Relaxed surfaces of TiW4 (I4/mmm)

Miller indices refer to the conventional cell with roughly a = 3.2 Å, c = 15.8 Å. A slab's termination, or an adsorbate's site, needn't be the most stable one. Unless it was free, the lattice is the bulk crystal's, which may come from another functional.

A (001) slab (2 Ti and 8 W atoms), relaxed in r2SCAN with the first 4 atoms held:
10
Lattice="3.163 0 0 0 3.163 0 0 0 28.9647" pbc="T T F"
W 1.581 1.581 12.149
W 0 0 13.67
Ti 1.581 1.581 15.295
W 0 0 16.92
Ti 0 0 7.461
W 1.581 1.581 8.959
W 0 0 10.516
W 1.581 1.581 18.422
W 0 0 20.095
W 1.581 1.581 21.475

A (110) slab (6 Ti and 24 W atoms), relaxed in r2SCAN:
30
Lattice="4.4731 0 0 -2.2366 7.9249 0 0 0 25.9228" pbc="T T F"
Ti 0 0 7.429
W 2.237 1.674 7.394
W 0 6.251 7.394
W 0 3.15 7.457
W 2.237 4.775 7.457
Ti 2.237 0 9.597
W 0 1.617 9.601
W 2.237 3.142 9.601
W 0 4.783 9.601
W 2.237 6.308 9.601
Ti 0 0 11.843
W 2.237 1.624 11.84
W 0 3.143 11.848
W 2.237 4.782 11.848
W 0 6.301 11.84
Ti 2.237 0 14.08
W 0 1.624 14.083
W 2.237 3.143 14.075
W 0 4.782 14.075
W 2.237 6.301 14.083
Ti 0 0 16.326
W 2.237 1.617 16.322
W 0 3.142 16.321
W 2.237 4.783 16.321
W 0 6.308 16.322
Ti 2.237 0 18.494
W 0 1.674 18.528
W 2.237 3.15 18.466
W 0 4.775 18.466
W 2.237 6.251 18.528

A (105) slab (6 Ti and 24 W atoms), relaxed in r2SCAN:
30
Lattice="3.163 0 0 -1.5815 11.1951 0 0 0 25.9919" pbc="T T F"
W 0 4.391 7.407
Ti 1.581 6.675 7.429
W 1.581 2.298 7.505
W 0 9.05 7.461
W 1.581 11.183 7.471
W 0 2.247 9.629
W 0 6.747 9.64
W 1.581 8.94 9.608
W 1.581 0.026 9.654
Ti 1.581 4.494 9.653
W 1.581 11.185 11.847
Ti 1.581 2.26 11.895
W 0 4.529 11.912
W 1.581 6.719 11.856
W 0 8.983 11.89
Ti 1.581 0.023 14.097
W 0 2.294 14.145
W 1.581 4.496 14.102
W 0 6.76 14.136
W 1.581 8.95 14.08
W 1.581 2.257 16.338
Ti 0 8.985 16.339
W 0 0.037 16.363
W 0 4.539 16.384
W 1.581 6.732 16.351
W 0 2.296 18.52
W 1.581 4.428 18.531
W 0 11.181 18.487
Ti 0 6.804 18.563
W 1.581 9.088 18.585

A (107) slab (12 Ti and 48 W atoms), relaxed in r2SCAN:
60
Lattice="3.163 0 0 0 27.2292 0 0 0 25.7868" pbc="T T F"
Ti 0 0.144 7.519
W 1.581 2.307 7.868
W 0 16.012 7.886
W 0 4.43 8.212
W 1.581 18.011 8.154
W 1.581 6.674 8.605
W 0 20.274 8.56
W 0 8.745 8.847
W 1.581 22.33 8.786
Ti 1.581 10.974 9.224
Ti 0 24.57 9.164
W 0 13.255 9.602
W 1.581 26.901 9.6
W 1.581 15.418 9.897
W 0 1.849 9.974
W 0 17.689 10.346
W 1.581 4.085 10.376
W 0 6.275 10.699
W 1.581 19.876 10.659
Ti 0 22.086 11.036
Ti 1.581 8.49 11.09
W 0 10.707 11.44
W 1.581 24.316 11.4
W 1.581 12.867 11.749
W 0 26.492 11.765
W 1.581 1.49 12.214
W 0 15.096 12.158
W 0 3.67 12.526
W 1.581 17.265 12.478
Ti 1.581 5.906 12.913
Ti 0 19.506 12.874
W 0 8.147 13.309
W 1.581 21.742 13.26
W 1.581 10.316 13.629
W 0 23.923 13.573
W 0 12.545 14.038
W 1.581 26.15 14.022
W 1.581 14.706 14.346
W 0 1.097 14.387
Ti 0 16.922 14.696
Ti 1.581 3.326 14.75
W 0 5.536 15.128
W 1.581 19.137 15.087
W 1.581 7.724 15.441
W 0 21.327 15.411
W 1.581 23.564 15.813
W 0 9.994 15.889
W 1.581 12.157 16.185
W 0 25.741 16.187
Ti 1.581 0.842 16.623
Ti 0 14.439 16.563
W 1.581 16.667 16.94
W 0 3.083 17
W 1.581 5.139 17.227
W 0 18.739 17.182
W 0 7.401 17.632
W 1.581 20.983 17.575
W 1.581 9.4 17.901
W 0 23.106 17.918
Ti 1.581 25.268 18.268
